Relaxed surfaces of Sr2NiIr (R3m)

Miller indices refer to the conventional cell with roughly a = 4.2 Å, c = 24.0 Å. A slab's termination, or an adsorbate's site, needn't be the most stable one. Unless it was free, the lattice is the bulk crystal's, which may come from another functional.

A (0001) slab (2 Ir, 2 Ni and 4 Sr atoms), relaxed in RPBE with the first 2 atoms held:
8
Lattice="4.155 0 0 -2.0775 3.5983 0 0 0 27.5107" pbc="T T F"
Sr 0 2.399 11.785
Sr 2.077 1.199 15.726
Sr 0 2.399 7.717
Ir 0 0 9.699
Ni 2.077 1.199 9.714
Ni 0 0 17.802
Ir 0 2.399 17.808
Sr 2.077 1.199 19.794

A (0001) slab with H added as an adsorbate (1 H, 6 Ir, 6 Ni and 12 Sr atoms, net moment 1.5 μB), relaxed in RPBE with the first 15 atoms held:
25
Lattice="0 7.1966 0 -6.2325 3.5983 0 0 0 27.5107" pbc="T T F"
Sr -4.155 2.399 6.467
Sr 0 2.399 6.467
Sr -2.077 5.997 6.467
Ir 0 0 8.449
Ir -2.077 3.598 8.449
Ir -4.155 7.197 8.449
Ni -2.077 1.199 8.464
Ni -4.155 4.798 8.464
Ni 0 4.798 8.464
Sr -4.155 2.399 10.535
Sr 0 2.399 10.535
Sr -2.077 5.997 10.535
Sr -2.077 1.199 14.476
Sr -4.155 4.798 14.476
Sr 0 4.798 14.476
Ni -4.155 7.197 16.434
Ni 0 0 16.618
Ir -4.155 2.41 16.553
Ir -0.01 2.393 16.553
Ni -2.077 3.598 16.618
Ir -2.068 5.992 16.553
Sr -4.155 4.951 18.6
Sr -6.1 8.319 18.6
Sr -2.21 8.319 18.6
H -4.155 7.197 19.88

A (0001) slab with H added as an adsorbate (1 H, 6 Ir, 6 Ni and 12 Sr atoms, net moment 1.2 μB), relaxed in RPBE with the first 15 atoms held:
25
Lattice="0 7.1966 0 -6.2325 3.5983 0 0 0 27.5107" pbc="T T F"
Sr -4.155 2.399 6.467
Sr 0 2.399 6.467
Sr -2.077 5.997 6.467
Ir 0 0 8.449
Ir -2.077 3.598 8.449
Ir -4.155 7.197 8.449
Ni -2.077 1.199 8.464
Ni -4.155 4.798 8.464
Ni 0 4.798 8.464
Sr -4.155 2.399 10.535
Sr 0 2.399 10.535
Sr -2.077 5.997 10.535
Sr -2.077 1.199 14.476
Sr -4.155 4.798 14.476
Sr 0 4.798 14.476
Ir 0 2.399 16.422
Ir -4.155 2.399 16.63
Ni -2.089 3.605 16.562
Ir -2.077 5.997 16.63
Ni -4.143 7.203 16.562
Ni 0 7.183 16.562
Sr -1.948 1.274 18.598
Sr 0 4.649 18.598
Sr -4.284 4.872 18.598
H 0 2.399 19.915

A (0001) slab (2 Ir, 2 Ni and 4 Sr atoms), relaxed in r2SCAN+rVV10 with the first 2 atoms held:
8
Lattice="4.155 0 0 -2.0775 3.5983 0 0 0 27.4116" pbc="T T F"
Sr 0 0 11.686
Sr 0 2.399 15.726
Sr 0 0 7.754
Ir 2.077 1.199 9.675
Ni 0 2.399 9.684
Ir 0 0 17.734
Ni 2.077 1.199 17.731
Sr 0 2.399 19.658
